Relaxed structures from a DFT study of As on N's site at the inversion domain boundary of the type IDB* on (10-10) in InN (P63mc)

They can include metastable forms and reference structures, such as a clean host or a free molecule. Learned potentials proposed many of the starting structures, and made any amorphous part.

A guest at one site (AsIn144N143), relaxed in r2SCAN:
288
Lattice="10.6427 0 0 0 11.4441 0 0 0 36.9844" pbc="T T T"
In 3.587 0 0.922
In 10.603 0 0.922
N 3.591 3.57 0.854
N 10.599 3.57 0.854
N 3.581 9.289 0.93
N 10.609 9.289 0.93
In 7.095 0.019 0.951
N 7.095 3.556 0.953
In 0.015 5.743 0.953
In 3.533 5.743 0.953
In 7.095 5.724 0.961
N 7.095 9.288 0.953
In 1.774 2.762 1.668
N 1.774 0.615 1.92
N 1.774 6.545 1.924
In 1.774 8.704 1.941
N 5.325 0.718 1.982
N 8.865 0.718 1.982
In 5.311 2.89 1.985
In 8.879 2.89 1.985
N 5.315 6.407 1.987
N 8.875 6.407 1.987
In 5.328 8.578 1.977
In 8.862 8.578 1.977
In 5.354 0.001 4.021
In 8.836 0.001 4.021
In 1.773 0.085 4.036
As 1.773 3.606 4.017
N 5.372 3.577 4.04
N 8.818 3.577 4.04
In 1.773 6.115 4.037
N 1.774 9.326 4.032
N 5.35 9.29 4.016
N 8.839 9.29 4.016
In 5.306 5.749 4.051
In 8.884 5.749 4.051
N 3.592 0.611 5.104
N 10.597 0.611 5.104
N 7.095 0.711 5.082
In 7.095 2.878 5.083
N 7.095 6.417 5.069
N 3.593 6.55 5.096
N 10.596 6.55 5.096
In 7.095 8.578 5.064
In 3.576 8.707 5.079
In 10.614 8.707 5.079
In 3.778 2.758 5.219
In 10.412 2.758 5.219
In 7.095 0.018 7.138
N 7.095 3.574 7.14
In 7.095 5.741 7.128
In 3.555 5.75 7.11
In 10.635 5.75 7.11
N 7.095 9.296 7.112
In 3.554 0.004 7.186
In 10.635 0.004 7.186
N 3.598 3.583 7.202
N 10.591 3.583 7.202
N 3.549 9.298 7.156
N 10.64 9.298 7.156
N 1.773 0.714 8.131
In 1.773 2.919 8.123
N 1.773 6.389 8.116
N 5.324 6.409 8.129
N 8.865 6.409 8.129
In 1.773 8.594 8.123
In 5.331 8.61 8.128
In 8.859 8.61 8.128
N 5.333 0.7 8.15
N 8.856 0.7 8.15
In 5.355 2.912 8.203
In 8.835 2.912 8.204
In 1.773 0.679 10.293
In 5.326 0.65 10.311
In 8.864 0.65 10.311
N 1.773 2.883 10.29
N 5.332 2.855 10.346
N 8.857 2.855 10.346
In 1.773 6.37 10.28
In 5.322 6.383 10.289
In 8.868 6.383 10.289
N 1.773 8.576 10.283
N 5.323 8.591 10.288
N 8.867 8.591 10.288
In 0.003 3.546 11.291
In 3.544 3.546 11.291
In 7.095 3.55 11.326
N 3.548 5.709 11.288
N 7.095 5.713 11.295
N 10.642 5.709 11.288
In 0.004 9.262 11.271
In 3.543 9.262 11.271
In 7.095 9.257 11.285
N 0.007 11.427 11.291
N 3.54 11.427 11.291
N 7.095 11.418 11.31
In 0.001 0.688 13.341
In 3.545 0.688 13.341
N 0.002 2.855 13.343
N 3.545 2.855 13.343
In 0 6.414 13.336
In 3.546 6.414 13.336
In 7.095 6.413 13.345
N 0 8.58 13.329
N 3.547 8.58 13.329
N 7.095 8.577 13.34
In 7.095 0.688 13.353
N 7.095 2.853 13.368
In 1.773 9.268 14.349
In 1.773 3.547 14.359
In 5.315 3.546 14.365
In 8.875 3.546 14.365
N 1.773 5.717 14.351
N 5.318 5.717 14.353
N 8.871 5.717 14.353
In 5.318 9.268 14.352
In 8.871 9.268 14.352
N 1.773 11.437 14.356
N 5.317 11.437 14.357
N 8.872 11.437 14.357
In 1.773 0.688 16.402
In 5.319 0.687 16.404
In 8.87 0.687 16.404
N 1.773 2.857 16.406
N 5.319 2.856 16.41
N 8.871 2.856 16.41
In 1.773 6.411 16.399
In 5.32 6.411 16.401
In 8.869 6.411 16.401
N 1.773 8.579 16.398
N 5.32 8.579 16.4
N 8.869 8.579 16.4
In 0.001 3.549 17.425
In 3.546 3.549 17.425
In 7.095 3.549 17.422
N 0 5.719 17.419
N 3.546 5.719 17.419
N 7.095 5.719 17.418
In 0 9.271 17.419
In 3.546 9.271 17.419
In 7.095 9.271 17.418
N 0.001 11.44 17.422
N 3.546 11.44 17.422
N 7.095 11.44 17.42
In 0 0.689 19.467
In 3.547 0.689 19.467
In 7.095 0.689 19.466
N 0 2.858 19.47
N 3.547 2.858 19.47
N 7.095 2.858 19.468
In 0 6.412 19.465
In 3.547 6.412 19.465
In 7.095 6.411 19.465
N 0 8.581 19.465
N 3.547 8.581 19.465
N 7.095 8.581 19.465
In 1.773 3.552 20.486
In 5.321 3.551 20.485
In 8.868 3.552 20.485
N 1.773 5.721 20.485
N 5.321 5.721 20.484
N 8.868 5.721 20.484
In 1.773 9.273 20.484
In 5.321 9.273 20.483
In 8.868 9.273 20.483
N 1.773 11.442 20.486
N 5.321 11.442 20.485
N 8.868 11.442 20.485
In 1.773 0.689 22.533
In 5.321 0.69 22.532
In 8.868 0.69 22.532
N 1.773 2.859 22.531
N 5.321 2.859 22.531
N 8.869 2.859 22.531
In 1.773 6.412 22.532
In 5.321 6.412 22.531
In 8.869 6.412 22.531
N 1.773 8.582 22.53
N 5.321 8.582 22.53
N 8.869 8.582 22.53
N 0 0 23.55
N 3.547 0 23.55
N 7.095 0.001 23.549
In 0 3.557 23.541
In 3.547 3.557 23.541
In 7.095 3.557 23.541
N 0 5.723 23.549
N 3.547 5.723 23.549
N 7.095 5.723 23.548
In 0 9.279 23.542
In 3.547 9.279 23.542
In 7.095 9.279 23.542
In 0 0.689 25.604
In 3.547 0.689 25.604
In 7.095 0.689 25.604
N 0.001 2.852 25.588
N 3.546 2.852 25.588
N 7.095 2.852 25.588
In 0 6.412 25.603
In 3.546 6.412 25.603
In 7.095 6.412 25.602
N 0 8.575 25.589
N 3.546 8.575 25.589
N 7.095 8.575 25.589
N 1.773 0.013 26.591
N 5.321 0.012 26.589
N 8.869 0.012 26.589
In 1.773 3.531 26.584
In 5.32 3.531 26.58
In 8.87 3.531 26.58
N 1.773 5.737 26.591
N 5.321 5.737 26.588
N 8.869 5.737 26.588
In 1.773 9.251 26.587
In 5.32 9.25 26.585
In 8.869 9.25 26.585
In 5.319 0.031 28.748
In 8.87 0.031 28.748
N 1.774 3.549 28.742
N 5.318 3.549 28.736
N 8.871 3.549 28.736
In 5.32 5.755 28.748
In 8.87 5.755 28.748
N 1.774 9.27 28.747
N 5.32 9.27 28.745
N 8.87 9.27 28.745
In 1.774 0.032 28.75
In 1.774 5.755 28.751
N 0 0.709 29.747
N 3.547 0.709 29.747
N 7.095 0.708 29.74
In -0.001 2.872 29.725
In 3.548 2.872 29.725
In 7.095 2.871 29.713
N -0.001 6.431 29.748
N 3.548 6.431 29.748
N 7.095 6.432 29.742
In 0 8.594 29.735
In 3.547 8.594 29.735
In 7.095 8.594 29.729
In 0 0.004 31.794
In 3.548 0.004 31.794
In 7.095 0.002 31.785
N 3.55 3.561 31.779
N 7.095 3.565 31.758
N 10.64 3.561 31.779
In 3.549 5.728 31.797
In 7.095 5.729 31.79
In 10.641 5.728 31.797
N 0 9.282 31.79
N 3.547 9.282 31.79
N 7.095 9.281 31.783
N 1.774 0.7 32.807
N 5.325 0.7 32.802
N 8.865 0.7 32.802
In 1.774 2.87 32.787
In 5.333 2.871 32.781
In 8.857 2.871 32.781
N 1.774 6.424 32.809
N 5.324 6.424 32.809
N 8.866 6.424 32.809
In 1.774 8.594 32.81
In 5.324 8.593 32.805
In 8.866 8.593 32.805
In 5.329 0.005 34.848
In 8.861 0.005 34.848
N 1.774 3.561 34.834
N 5.353 3.57 34.819
N 8.837 3.57 34.819
In 1.774 0.009 34.857
In 1.774 5.732 34.858
In 5.328 5.737 34.859
In 8.862 5.737 34.86
N 1.774 9.283 34.861
N 5.326 9.281 34.854
N 8.864 9.281 34.854
In 3.58 2.876 35.805
In 10.61 2.876 35.805
N 3.555 0.706 35.863
N 7.095 0.7 35.884
N 10.635 0.706 35.863
In 7.095 2.873 35.886
N 3.55 6.419 35.879
N 7.095 6.425 35.897
N 10.64 6.419 35.879
In 3.552 8.586 35.873
In 7.095 8.595 35.889
In 10.638 8.586 35.873

A guest at one site (AsIn144N143), relaxed in r2SCAN:
288
Lattice="10.6427 0 0 0 11.4441 0 0 0 36.9844" pbc="T T T"
In 3.778 11.343 0.804
In 10.413 11.343 0.804
In 7.095 0.015 0.939
N 3.594 3.68 0.928
N 10.596 3.68 0.928
In 3.576 5.839 0.941
In 10.615 5.839 0.941
N 3.592 9.193 0.924
N 10.598 9.193 0.924
N 7.095 9.288 0.946
N 7.095 3.549 0.953
In 7.095 5.713 0.955
As 1.774 0.734 2.018
N 5.373 0.709 1.989
N 8.818 0.709 1.989
In 5.307 2.88 1.976
In 8.883 2.88 1.976
In 1.774 3.243 1.99
N 5.35 6.42 2.01
N 8.841 6.42 2.01
N 1.774 6.457 1.995
In 5.353 8.574 2.005
In 8.837 8.574 2.005
In 1.774 8.66 1.993
In 5.31 0.023 4.044
In 8.88 0.023 4.044
N 5.316 3.539 4.039
N 8.875 3.539 4.039
N 5.325 9.294 4.043
N 8.866 9.294 4.043
N 1.774 3.675 4.103
In 5.328 5.711 4.05
In 8.863 5.711 4.051
In 1.774 5.836 4.087
N 1.774 9.192 4.108
In 1.774 11.34 4.368
N 7.095 0.687 5.073
In 0.015 2.871 5.067
In 3.533 2.871 5.067
In 7.095 2.851 5.059
N 3.582 6.419 5.097
N 7.095 6.417 5.074
N 10.609 6.419 5.097
In 3.588 8.57 5.097
In 7.095 8.589 5.065
In 10.603 8.57 5.097
N 3.593 0.701 5.177
N 10.598 0.701 5.177
In 7.095 0.007 7.131
N 3.551 3.559 7.128
N 7.095 3.564 7.109
N 10.64 3.559 7.128
In 3.552 5.72 7.148
In 7.095 5.729 7.131
In 10.638 5.72 7.148
N 3.556 9.291 7.139
N 7.095 9.284 7.117
N 10.635 9.291 7.139
In 3.58 0.01 7.218
In 10.611 0.01 7.218
In 1.774 2.888 8.127
In 5.328 2.891 8.126
In 8.862 2.891 8.126
N 1.774 6.405 8.126
N 5.327 6.401 8.134
N 8.864 6.401 8.134
In 1.774 8.61 8.122
In 5.33 8.605 8.131
In 8.86 8.605 8.131
N 1.774 0.679 8.155
N 5.354 0.688 8.168
N 8.836 0.688 8.168
In 1.774 0.677 10.312
In 5.333 0.68 10.318
In 8.858 0.68 10.318
N 1.774 2.881 10.289
N 5.323 2.886 10.29
N 8.867 2.886 10.29
In 1.774 6.392 10.288
In 5.323 6.388 10.294
In 8.867 6.388 10.294
N 1.774 8.599 10.283
N 5.324 8.595 10.289
N 8.866 8.595 10.289
In 0 3.556 11.276
In 3.548 3.556 11.276
In 7.095 3.557 11.282
N 0.001 5.719 11.289
N 3.546 5.719 11.289
N 7.095 5.719 11.296
In -0.001 9.274 11.272
In 3.548 9.274 11.272
In 7.095 9.272 11.281
N 3.551 11.439 11.297
N 7.095 11.435 11.316
N 10.639 11.439 11.297
In 0 0.699 13.344
In 3.548 0.699 13.344
N 0 2.866 13.331
N 3.548 2.866 13.331
N 7.095 2.866 13.336
In 0.001 6.423 13.336
In 3.547 6.423 13.336
In 7.095 6.422 13.342
N 0 8.589 13.328
N 3.548 8.589 13.328
N 7.095 8.587 13.335
In 7.095 0.7 13.356
In 1.774 3.555 14.348
N 1.774 5.725 14.349
In 1.774 9.277 14.347
In 5.32 9.276 14.35
In 8.87 9.276 14.35
N 1.774 0.002 14.353
N 5.319 0.002 14.359
N 8.872 0.002 14.359
In 5.32 3.556 14.351
In 8.87 3.556 14.351
N 5.32 5.725 14.351
N 8.871 5.725 14.351
In 1.774 0.695 16.399
In 5.32 0.695 16.403
In 8.87 0.695 16.403
N 1.774 2.864 16.396
N 5.321 2.864 16.398
N 8.869 2.864 16.398
In 1.774 6.417 16.396
In 5.321 6.417 16.398
In 8.87 6.417 16.398
N 1.774 8.586 16.395
N 5.321 8.586 16.397
N 8.87 8.586 16.397
N 0.001 0.002 17.418
N 3.546 0.002 17.418
N 7.095 0.002 17.418
In 0.001 3.555 17.417
In 3.547 3.555 17.417
In 7.095 3.555 17.417
N 0.001 5.724 17.416
N 3.547 5.724 17.416
N 7.095 5.724 17.416
In 0.001 9.277 17.415
In 3.547 9.277 17.415
In 7.095 9.277 17.415
In 0 0.693 19.463
In 3.547 0.693 19.463
In 7.095 0.693 19.464
N 0 2.863 19.462
N 3.548 2.863 19.462
N 7.095 2.863 19.463
In 0 6.415 19.462
In 3.548 6.415 19.462
In 7.095 6.415 19.462
N 0 8.584 19.461
N 3.548 8.584 19.461
N 7.095 8.584 19.461
N 1.774 0.001 20.48
N 5.321 0.001 20.481
N 8.869 0.001 20.481
In 1.774 3.555 20.481
In 5.322 3.555 20.481
In 8.869 3.555 20.481
N 1.774 5.724 20.481
N 5.321 5.724 20.481
N 8.869 5.724 20.481
In 1.774 9.276 20.479
In 5.321 9.276 20.479
In 8.869 9.276 20.48
In 1.774 0.691 22.527
In 5.322 0.691 22.528
In 8.869 0.691 22.528
N 1.774 2.861 22.527
N 5.322 2.861 22.528
N 8.869 2.861 22.528
In 1.774 6.413 22.528
In 5.322 6.413 22.529
In 8.869 6.413 22.529
N 1.774 8.583 22.525
N 5.321 8.583 22.526
N 8.869 8.583 22.526
N 0.001 0.001 23.542
N 3.547 0.001 23.542
N 7.095 0.001 23.544
In 0 3.558 23.539
In 3.548 3.558 23.539
In 7.095 3.557 23.54
N 0 5.723 23.546
N 3.548 5.723 23.546
N 7.095 5.723 23.546
In 0.001 9.279 23.537
In 3.547 9.279 23.537
In 7.095 9.279 23.538
In 0.002 0.689 25.595
In 3.546 0.689 25.595
In 7.095 0.689 25.597
N 0.001 2.853 25.587
N 3.547 2.853 25.587
N 7.095 2.853 25.588
In 0.001 6.41 25.6
In 3.547 6.409 25.6
In 7.095 6.409 25.601
N 0.001 8.573 25.584
N 3.546 8.573 25.584
N 7.095 8.573 25.584
N 1.774 0.011 26.582
N 5.32 0.01 26.577
N 8.871 0.01 26.577
In 1.774 3.529 26.586
In 5.32 3.528 26.584
In 8.87 3.528 26.584
N 1.774 5.735 26.59
N 5.321 5.734 26.587
N 8.87 5.734 26.587
In 1.774 9.249 26.581
In 5.32 9.249 26.578
In 8.87 9.249 26.578
In 1.774 0.034 28.739
In 5.315 0.035 28.733
In 8.875 0.035 28.733
N 1.774 3.55 28.745
N 5.318 3.549 28.743
N 8.873 3.549 28.743
In 1.774 5.755 28.749
In 5.319 5.754 28.746
In 8.872 5.754 28.746
N 1.774 9.271 28.74
N 5.319 9.271 28.737
N 8.872 9.271 28.737
N 0.002 0.71 29.736
N 3.546 0.71 29.736
N 7.095 0.714 29.708
In 0.002 2.873 29.734
In 3.546 2.873 29.734
In 7.095 2.875 29.725
N 0 6.431 29.747
N 3.548 6.431 29.747
N 7.095 6.43 29.738
In 0.001 8.595 29.728
In 3.547 8.595 29.728
In 7.095 8.592 29.716
In 7.095 0.001 31.744
In 0.005 0.004 31.783
In 3.543 0.004 31.783
N 0.004 3.56 31.79
N 3.544 3.56 31.79
N 7.095 3.562 31.78
In 0.002 5.726 31.795
In 3.546 5.726 31.795
In 7.095 5.726 31.785
N 0 9.28 31.784
N 3.548 9.28 31.784
N 7.095 9.279 31.77
N 1.774 0.698 32.804
N 5.333 0.707 32.756
N 8.857 0.707 32.756
In 1.774 2.867 32.815
In 5.323 2.876 32.802
In 8.868 2.876 32.802
N 1.774 6.422 32.812
N 5.325 6.418 32.806
N 8.866 6.418 32.806
In 1.774 8.595 32.803
In 5.327 8.587 32.793
In 8.864 8.587 32.793
In 5.355 0.009 34.786
In 8.836 0.009 34.786
N 5.334 9.283 34.84
N 8.857 9.283 34.84
In 1.774 0.023 34.862
N 1.774 3.542 34.871
N 5.325 3.555 34.854
N 8.866 3.555 34.854
In 1.774 5.712 34.856
In 5.33 5.721 34.854
In 8.86 5.721 34.854
N 1.774 9.297 34.852
N 3.599 0.706 35.804
N 10.592 0.706 35.804
In 3.553 8.578 35.838
In 10.638 8.578 35.838
N 7.095 0.696 35.867
In 3.555 2.88 35.904
In 7.095 2.869 35.885
In 10.635 2.88 35.904
N 3.55 6.423 35.852
N 7.095 6.418 35.893
N 10.641 6.423 35.852
In 7.095 8.589 35.884

A guest at one site (AsIn144N143), relaxed in r2SCAN:
288
Lattice="10.6427 0 0 0 11.4441 0 0 0 36.9844" pbc="T T T"
As -0.001 3.6 0.939
N 3.576 9.284 0.945
N 7.066 9.284 0.945
In 3.579 11.438 0.947
In 7.062 11.438 0.947
In -0.001 0.079 0.961
N 3.598 3.572 0.966
N 7.042 3.572 0.966
In 3.533 5.743 0.978
In 7.109 5.744 0.978
In 0 6.108 0.964
N -0.001 9.32 0.96
N 1.818 0.611 2.031
N 8.824 0.611 2.03
N 5.321 0.707 2.008
In 5.32 2.877 2.015
N 5.321 6.411 2.001
N 1.82 6.543 2.026
N 8.822 6.543 2.026
In 5.321 8.575 1.999
In 1.802 8.702 2.013
In 8.84 8.702 2.013
In 2.003 2.76 2.15
In 8.638 2.761 2.149
In 1.781 5.744 4.036
In 8.86 5.744 4.036
N 5.32 9.282 4.046
In 5.321 0.009 4.057
N 1.824 3.569 4.135
N 5.32 3.559 4.073
N 8.816 3.569 4.134
In 5.321 5.733 4.055
N 1.775 9.287 4.087
N 8.866 9.287 4.087
In 1.779 11.442 4.103
In 8.862 11.442 4.103
N -0.001 0.715 5.087
N 3.559 0.701 5.099
N 7.082 0.701 5.099
In -0.001 2.882 5.07
In 3.58 2.868 5.148
In 7.06 2.868 5.148
N -0.001 6.404 5.066
N 3.55 6.418 5.083
N 7.091 6.418 5.083
In -0.001 8.571 5.076
In 3.555 8.581 5.079
In 7.086 8.581 5.079
In -0.001 0.015 7.142
N -0.001 3.568 7.128
In -0.001 5.731 7.128
In 3.548 5.741 7.141
In 7.093 5.741 7.141
N -0.001 9.293 7.12
N 3.55 9.289 7.127
N 7.091 9.289 7.127
In 3.553 0.008 7.154
In 7.088 0.008 7.154
N 3.558 3.579 7.178
N 7.083 3.579 7.178
N 1.773 0.688 8.131
N 5.32 0.688 8.148
N 8.867 0.688 8.131
In 1.767 2.896 8.134
In 8.873 2.895 8.134
N 1.768 6.412 8.122
N 5.32 6.414 8.132
N 8.872 6.412 8.122
In 1.771 8.617 8.121
In 5.32 8.616 8.131
In 8.869 8.617 8.121
In 5.32 2.897 8.175
In 1.773 0.665 10.292
In 5.321 0.656 10.307
In 8.869 0.665 10.292
N 1.771 2.87 10.293
N 5.321 2.861 10.323
N 8.87 2.87 10.293
In 1.772 6.388 10.283
In 5.321 6.388 10.291
In 8.87 6.388 10.283
N 1.773 8.594 10.281
N 5.321 8.595 10.29
N 8.869 8.594 10.281
In -0.001 3.549 11.279
In 3.541 3.549 11.284
In 7.1 3.549 11.284
N -0.001 5.713 11.284
N 3.544 5.713 11.285
N 7.097 5.713 11.285
In -0.001 9.269 11.271
In 3.544 9.267 11.274
In 7.097 9.267 11.274
N -0.001 11.432 11.288
N 3.542 11.43 11.293
N 7.099 11.43 11.293
In 0 0.694 13.335
In 3.545 0.694 13.339
In 7.096 0.694 13.339
N 0 2.86 13.332
N 3.545 2.86 13.336
N 7.097 2.86 13.336
In 0 6.417 13.332
In 3.546 6.416 13.334
In 7.096 6.416 13.334
N 0 8.583 13.326
N 3.546 8.582 13.329
N 7.096 8.582 13.329
In 5.321 3.55 14.348
N 1.772 5.721 14.346
N 5.321 5.72 14.345
N 8.87 5.721 14.346
In 1.773 9.272 14.345
In 5.321 9.272 14.344
In 8.869 9.272 14.345
N 1.772 11.442 14.35
N 5.321 11.442 14.348
N 8.87 11.442 14.35
In 1.772 3.551 14.35
In 8.87 3.551 14.35
In 1.773 0.692 16.395
In 5.321 0.692 16.395
In 8.869 0.692 16.395
N 1.773 2.861 16.396
N 5.321 2.861 16.395
N 8.869 2.861 16.396
In 1.773 6.415 16.393
In 5.321 6.414 16.392
In 8.869 6.415 16.393
N 1.773 8.583 16.393
N 5.321 8.583 16.392
N 8.869 8.583 16.393
N 0 0 17.414
N 3.547 0 17.413
N 7.095 0 17.413
In 0 3.553 17.414
In 3.547 3.553 17.412
In 7.095 3.553 17.412
N 0 5.723 17.412
N 3.547 5.723 17.411
N 7.095 5.722 17.411
In 0 9.275 17.412
In 3.547 9.275 17.411
In 7.095 9.275 17.411
In 0 0.692 19.459
In 3.547 0.692 19.459
In 7.095 0.692 19.459
N 0 2.862 19.459
N 3.547 2.862 19.458
N 7.095 2.862 19.458
In 0 6.415 19.458
In 3.548 6.415 19.457
In 7.095 6.415 19.457
N 0 8.584 19.458
N 3.548 8.584 19.458
N 7.095 8.584 19.458
N 1.774 0.001 20.478
N 5.321 0.001 20.477
N 8.869 0.001 20.478
In 1.774 3.555 20.475
In 5.321 3.555 20.475
In 8.869 3.555 20.475
N 1.774 5.724 20.477
N 5.321 5.724 20.476
N 8.869 5.724 20.477
In 1.774 9.277 20.476
In 5.321 9.277 20.476
In 8.869 9.277 20.476
In 1.773 0.692 22.525
In 5.322 0.692 22.525
In 8.87 0.692 22.525
N 1.773 2.862 22.52
N 5.322 2.862 22.521
N 8.871 2.862 22.52
In 1.773 6.415 22.524
In 5.322 6.415 22.524
In 8.87 6.415 22.524
N 1.773 8.585 22.523
N 5.322 8.585 22.523
N 8.87 8.585 22.523
N 0 0.003 23.544
N 3.547 0.003 23.542
N 7.096 0.003 23.542
In 0 3.559 23.533
In 3.547 3.559 23.529
In 7.097 3.559 23.529
N 0 5.725 23.543
N 3.547 5.725 23.54
N 7.096 5.725 23.54
In 0 9.281 23.537
In 3.547 9.282 23.534
In 7.096 9.282 23.534
In 0 0.69 25.599
In 3.547 0.69 25.596
In 7.097 0.69 25.596
N 0 2.854 25.58
N 3.546 2.854 25.575
N 7.098 2.854 25.575
In 0 6.414 25.598
In 3.546 6.415 25.594
In 7.097 6.415 25.594
N 0 8.577 25.584
N 3.546 8.578 25.581
N 7.098 8.578 25.581
N 1.774 0.014 26.586
N 5.322 0.012 26.579
N 8.869 0.014 26.586
In 1.775 3.533 26.573
In 5.322 3.536 26.559
In 8.869 3.533 26.573
N 1.774 5.739 26.585
N 5.322 5.742 26.578
N 8.869 5.739 26.585
In 5.322 9.249 26.576
In 1.774 9.252 26.582
In 8.87 9.252 26.582
In 1.774 0.03 28.745
In 5.322 0.027 28.737
In 8.869 0.03 28.745
N 1.777 3.547 28.73
N 5.322 3.549 28.71
N 8.867 3.547 28.73
In 1.776 5.754 28.746
In 5.322 5.754 28.738
In 8.868 5.754 28.746
N 1.774 9.268 28.742
N 5.322 9.267 28.734
N 8.869 9.268 28.742
N 0 0.705 29.742
N 3.552 0.706 29.737
N 7.092 0.706 29.737
In 0 2.869 29.708
In 3.559 2.87 29.702
In 7.085 2.87 29.702
N 0.001 6.429 29.742
N 3.551 6.429 29.742
N 7.093 6.429 29.742
In 0.001 8.593 29.731
In 3.55 8.591 29.726
In 7.093 8.591 29.726
N 3.58 3.565 31.746
N 7.064 3.565 31.746
In 0 0.001 31.792
N 0 3.557 31.761
In 0 5.724 31.792
In 3.555 5.729 31.793
In 7.089 5.729 31.793
N 0 9.278 31.789
N 3.553 9.276 31.782
N 7.09 9.276 31.782
In 3.556 11.441 31.783
In 7.087 11.441 31.783
In 1.807 2.873 32.729
In 8.837 2.873 32.729
N 1.782 0.702 32.791
N 5.322 0.697 32.813
N 8.862 0.702 32.791
In 5.322 2.87 32.811
N 1.777 6.415 32.807
N 5.322 6.421 32.825
N 8.867 6.415 32.807
In 1.779 8.583 32.799
In 5.322 8.592 32.815
In 8.865 8.583 32.799
N 1.818 3.565 34.764
N 8.824 3.565 34.764
N 1.808 9.284 34.842
N 8.835 9.284 34.842
In 1.814 11.439 34.834
In 8.829 11.438 34.834
In 5.321 0.013 34.865
N 5.321 3.551 34.864
In 1.759 5.738 34.866
In 5.322 5.718 34.874
In 8.884 5.738 34.866
N 5.321 9.283 34.865
In 0 2.757 35.576
N 0 0.61 35.831
N 0 6.54 35.836
N 3.551 0.713 35.895
N 7.091 0.713 35.895
In 3.537 2.886 35.896
In 7.105 2.885 35.896
N 3.542 6.403 35.9
N 7.101 6.403 35.9
In 3.554 8.574 35.89
In 7.088 8.574 35.89
In 0 8.7 35.854
